Relaxed structures from a DFT study of Sr on La's site in La2O3 (P-3m1)

They can include metastable forms and reference structures, such as a clean host or a free molecule. Learned potentials proposed many of the starting structures, and made any amorphous part.

A periodic cell (La47O72Sr, charge -1), relaxed in HSE06:
120
Lattice="0 13.5758 0 11.757 -6.7879 0 0 -6.7879 -12.2783" pbc="T T T"
O 11.702 -11.281 -11.401
O 5.889 -7.924 -11.397
O 9.801 -7.919 -11.386
O 3.975 -4.492 -11.401
O 7.836 -4.527 -11.385
O 1.96 -1.121 -11.399
O 5.877 -1.132 -11.385
O 9.791 -1.136 -11.397
O -0.001 2.266 -11.387
O 3.922 2.267 -11.387
O 7.841 2.26 -11.385
O 1.961 5.594 -11.401
La 7.844 -9.053 -10.726
Sr 1.961 -5.656 -10.723
La 5.866 -5.66 -10.733
La 9.8 -5.655 -10.722
La 0.011 -2.27 -10.734
La 3.909 -2.27 -10.734
La 7.836 -2.265 -10.726
La 1.961 1.136 -10.724
La 5.878 1.132 -10.722
La 9.811 1.129 -10.734
La 0.006 4.536 -10.734
La 3.917 4.536 -10.733
O 9.789 -10.173 -9.192
O 7.858 -6.794 -9.202
O 5.889 -3.386 -9.189
O 9.788 -3.408 -9.205
O 1.96 -3.279 -9.151
O 0.004 0.021 -9.203
O 3.917 0.022 -9.204
O 7.821 -0.006 -9.202
O 1.96 3.375 -9.192
O 5.89 3.38 -9.204
O 4.012 -6.844 -9.15
O 11.667 -0.056 -9.148
La 9.786 -7.922 -7.686
La 3.925 -4.518 -7.706
La 7.847 -4.523 -7.686
La 1.96 -1.147 -7.688
La 5.893 -1.135 -7.686
La 9.822 -1.122 -7.693
La 0.009 2.254 -7.681
La 3.912 2.254 -7.681
La 7.831 2.265 -7.686
La 11.755 2.27 -7.706
La 1.96 5.661 -7.707
La 5.856 5.665 -7.692
O 1.961 7.929 -7.065
O 11.744 -9.045 -7.018
O 9.804 -5.66 -7.018
O 5.886 -5.645 -7.023
O 3.934 -2.257 -7.018
O 7.849 -2.267 -7.024
O 1.961 1.13 -7.004
O 5.874 1.128 -7.019
O 9.792 1.144 -7.024
O 0.013 4.51 -7.018
O 3.907 4.51 -7.018
O 7.83 4.521 -7.024
O 3.919 -4.523 -5.262
O 1.96 5.678 -5.266
O 0.003 9.052 -5.262
O 9.781 -7.925 -5.244
O 7.845 -4.528 -5.24
O 1.961 -1.137 -5.23
O 5.898 -1.138 -5.244
O 9.813 -1.125 -5.241
O 0.006 2.256 -5.228
O 3.916 2.256 -5.228
O 7.833 2.26 -5.24
O 5.865 5.662 -5.241
La 11.75 -9.045 -4.585
La 5.878 -5.652 -4.592
La 9.805 -5.666 -4.579
La 3.928 -2.257 -4.585
La 7.859 -2.266 -4.591
La 1.961 1.123 -4.565
La 5.873 1.122 -4.579
La 9.801 1.138 -4.592
La 0.018 4.523 -4.585
La 3.903 4.524 -4.586
La 7.821 4.522 -4.591
La 1.961 7.934 -4.602
O 11.714 -6.817 -3.101
O 5.884 -3.406 -3.07
O 9.788 -3.386 -3.071
O 3.964 -0.029 -3.101
O 7.853 -0.005 -3.065
O 5.89 3.402 -3.068
O 9.794 3.383 -3.072
O 1.961 3.455 -3.106
O 0.01 6.809 -3.067
O 3.911 6.808 -3.068
O 7.824 6.782 -3.066
O 1.961 10.157 -3.073
La 7.837 -4.528 -1.551
La 5.887 -1.137 -1.559
La 9.799 -1.129 -1.552
La 7.84 2.26 -1.551
La 1.96 5.671 -1.56
La 5.88 5.658 -1.551
La 9.792 5.651 -1.559
La 0.002 9.049 -1.552
La 3.919 9.049 -1.552
La 11.754 -4.521 -1.529
La 1.961 -1.134 -1.53
La 3.924 2.267 -1.529
O 1.96 1.134 -1.017
O 9.79 -5.667 -0.908
O 3.933 -2.264 -0.907
O 7.847 -2.268 -0.893
O 5.887 1.121 -0.908
O 9.798 1.131 -0.889
O 0.005 4.539 -0.908
O 3.916 4.539 -0.907
O 7.832 4.52 -0.893
O 11.746 4.523 -0.907
O 1.961 7.93 -0.886
O 5.879 7.918 -0.889

A periodic cell (La47O72Sr, charge -1), relaxed in DD-r2SCAN (22.5% exact exchange):
120
Lattice="0 13.59 0 11.7693 -6.795 0 0 -6.795 -12.2225" pbc="T T T"
O 11.715 -11.292 -11.348
O 5.893 -7.931 -11.345
O 9.81 -7.927 -11.333
O 3.977 -4.497 -11.348
O 7.844 -4.531 -11.333
O 11.768 -4.526 -11.334
O 1.962 -1.121 -11.346
O 5.883 -1.132 -11.333
O 9.799 -1.136 -11.345
O 3.925 2.269 -11.334
O 7.848 2.264 -11.333
O 1.962 5.602 -11.349
La 7.85 -9.061 -10.676
Sr 1.962 -5.661 -10.673
La 5.871 -5.664 -10.683
La 9.81 -5.661 -10.673
La 0.011 -2.273 -10.683
La 3.913 -2.273 -10.683
La 7.843 -2.266 -10.676
La 1.962 1.138 -10.674
La 5.883 1.134 -10.673
La 9.822 1.131 -10.683
La 0.005 4.543 -10.683
La 3.918 4.543 -10.683
O 9.797 -10.183 -9.155
O 7.862 -6.8 -9.164
O 5.895 -3.389 -9.155
O 9.799 -3.407 -9.166
O 0.003 0.019 -9.165
O 3.92 0.019 -9.165
O 7.831 -0.005 -9.164
O 1.962 3.381 -9.155
O 5.894 3.388 -9.166
O 4.007 -6.845 -9.115
O 1.962 -3.293 -9.116
O 11.686 -0.049 -9.115
La 9.798 -7.929 -7.661
La 3.924 -4.524 -7.684
La 7.852 -4.527 -7.662
La 1.962 -1.144 -7.661
La 5.895 -1.134 -7.661
La 9.828 -1.124 -7.666
La 0.008 2.259 -7.655
La 3.916 2.259 -7.655
La 7.84 2.268 -7.661
La 1.962 5.67 -7.684
La 5.865 5.671 -7.666
La 0 9.066 -7.684
O 11.757 -9.054 -6.995
O 5.89 -5.65 -7.001
O 9.813 -5.664 -6.996
O 3.936 -2.259 -6.995
O 7.853 -2.268 -7
O 1.962 1.133 -6.981
O 5.88 1.131 -6.996
O 9.802 1.145 -7.001
O 0.012 4.518 -6.996
O 3.912 4.518 -6.996
O 7.839 4.527 -7
O 1.962 7.937 -7.037
O 9.793 -7.931 -5.219
O 3.921 -4.527 -5.238
O 7.851 -4.531 -5.217
O 1.962 -1.136 -5.206
O 5.9 -1.136 -5.219
O 9.82 -1.126 -5.218
O 0.004 2.261 -5.205
O 3.919 2.261 -5.205
O 7.842 2.264 -5.217
O 1.962 5.683 -5.24
O 5.872 5.669 -5.218
O 0.002 9.063 -5.238
La 11.763 -9.055 -4.563
La 5.882 -5.656 -4.571
La 9.813 -5.668 -4.557
La 3.93 -2.26 -4.563
La 7.863 -2.267 -4.568
La 5.879 1.127 -4.557
La 9.811 1.139 -4.571
La 0.015 4.53 -4.563
La 3.908 4.53 -4.563
La 7.83 4.528 -4.568
La 1.962 7.941 -4.58
La 1.962 1.127 -4.541
O 11.731 -6.818 -3.086
O 5.889 -3.407 -3.062
O 9.798 -3.389 -3.061
O 3.961 -0.023 -3.086
O 7.86 -0.003 -3.056
O 5.894 3.406 -3.061
O 9.804 3.388 -3.062
O 1.962 3.451 -3.091
O 0.007 6.814 -3.06
O 3.916 6.814 -3.06
O 7.833 6.792 -3.056
O 1.962 10.171 -3.064
La 7.845 -4.532 -1.554
La 5.891 -1.136 -1.561
La 9.809 -1.13 -1.554
La 7.848 2.263 -1.554
La 1.962 5.677 -1.561
La 5.884 5.665 -1.554
La 9.801 5.659 -1.561
La 0.001 9.06 -1.554
La 3.922 9.06 -1.554
La 1.962 -1.131 -1.533
La -0.001 2.268 -1.532
La 3.924 2.268 -1.532
O 1.962 1.135 -1.013
O 9.8 -5.672 -0.912
O 3.936 -2.266 -0.911
O 7.854 -2.27 -0.898
O 5.893 1.123 -0.912
O 9.808 1.133 -0.894
O 0.005 4.545 -0.911
O 3.919 4.545 -0.911
O 7.839 4.525 -0.898
O 11.757 4.529 -0.911
O 1.962 7.939 -0.891
O 5.884 7.928 -0.894

A periodic cell (La47O72Sr, charge -1), relaxed in r2SCAN:
120
Lattice="0 13.632 0 11.8057 -6.816 0 0 -6.816 -12.2535" pbc="T T T"
O 11.751 -11.327 -11.377
O 5.91 -7.955 -11.373
O 9.84 -7.951 -11.363
O 3.99 -4.511 -11.377
O 7.869 -4.545 -11.362
O 1.968 -1.127 -11.374
O 5.901 -1.135 -11.363
O 9.831 -1.139 -11.373
O -0.001 2.276 -11.363
O 3.937 2.276 -11.364
O 7.872 2.271 -11.362
O 1.968 5.618 -11.377
La 7.873 -9.089 -10.701
Sr 1.968 -5.679 -10.699
La 5.89 -5.68 -10.708
La 9.84 -5.678 -10.698
La 0.009 -2.279 -10.708
La 3.926 -2.279 -10.708
La 7.868 -2.272 -10.701
La 1.968 1.141 -10.699
La 5.901 1.138 -10.698
La 9.851 1.136 -10.708
La 0.005 4.555 -10.708
La 3.93 4.555 -10.708
O 9.827 -10.215 -9.178
O 7.886 -6.82 -9.188
O 5.914 -3.398 -9.179
O 9.83 -3.418 -9.19
O 0.003 0.018 -9.189
O 3.933 0.018 -9.189
O 7.856 -0.004 -9.188
O 1.968 3.39 -9.179
O 5.912 3.398 -9.191
O 4.015 -6.863 -9.136
O 1.968 -3.308 -9.136
O 11.726 -0.048 -9.136
La 9.828 -7.954 -7.682
La 3.935 -4.538 -7.705
La 7.877 -4.541 -7.683
La 1.968 -1.149 -7.683
La 5.913 -1.138 -7.682
La 9.859 -1.127 -7.688
La 0.008 2.266 -7.677
La 3.927 2.266 -7.677
La 7.865 2.275 -7.683
La 1.968 5.688 -7.705
La 5.882 5.689 -7.688
La 0 9.094 -7.705
O 1.968 7.961 -7.053
O 11.793 -9.082 -7.013
O 5.909 -5.667 -7.019
O 9.843 -5.682 -7.014
O 3.949 -2.266 -7.013
O 7.879 -2.274 -7.019
O 1.968 1.135 -7
O 5.898 1.135 -7.014
O 9.832 1.149 -7.019
O 0.012 4.532 -7.014
O 3.924 4.532 -7.014
O 7.862 4.542 -7.019
O 3.934 -4.541 -5.251
O 1.968 5.7 -5.253
O 0.002 9.091 -5.251
O 9.823 -7.956 -5.232
O 7.876 -4.545 -5.23
O 1.968 -1.141 -5.22
O 5.918 -1.14 -5.232
O 9.852 -1.129 -5.231
O 0.004 2.268 -5.218
O 3.931 2.268 -5.218
O 7.866 2.271 -5.23
O 5.89 5.687 -5.232
La 11.799 -9.083 -4.573
La 5.9 -5.673 -4.581
La 9.844 -5.686 -4.567
La 3.942 -2.267 -4.573
La 7.887 -2.273 -4.578
La 1.968 1.13 -4.55
La 5.897 1.13 -4.567
La 9.841 1.143 -4.581
La 0.015 4.543 -4.573
La 3.921 4.543 -4.573
La 7.854 4.543 -4.578
La 1.968 7.965 -4.589
O 11.769 -6.839 -3.093
O 5.907 -3.418 -3.07
O 9.828 -3.399 -3.069
O 3.973 -0.023 -3.093
O 7.884 -0.003 -3.064
O 5.913 3.417 -3.069
O 9.834 3.398 -3.07
O 1.968 3.46 -3.098
O 0.007 6.835 -3.067
O 3.928 6.835 -3.067
O 7.857 6.813 -3.064
O 1.968 10.202 -3.071
La 7.869 -4.545 -1.56
La 5.909 -1.14 -1.567
La 9.839 -1.134 -1.561
La 7.872 2.271 -1.56
La 1.968 5.694 -1.567
La 5.902 5.683 -1.561
La 9.832 5.676 -1.567
La 0.001 9.088 -1.56
La 3.934 9.088 -1.56
La 1.968 -1.135 -1.539
La -0.001 2.276 -1.538
La 3.937 2.276 -1.538
O 1.968 1.139 -1.012
O 9.83 -5.689 -0.914
O 3.948 -2.273 -0.913
O 7.877 -2.276 -0.9
O 5.912 1.127 -0.914
O 9.839 1.137 -0.896
O 7.864 4.54 -0.9
O 11.793 4.543 -0.913
O 0.004 4.559 -0.913
O 3.931 4.559 -0.913
O 1.968 7.962 -0.893
O 5.903 7.953 -0.896
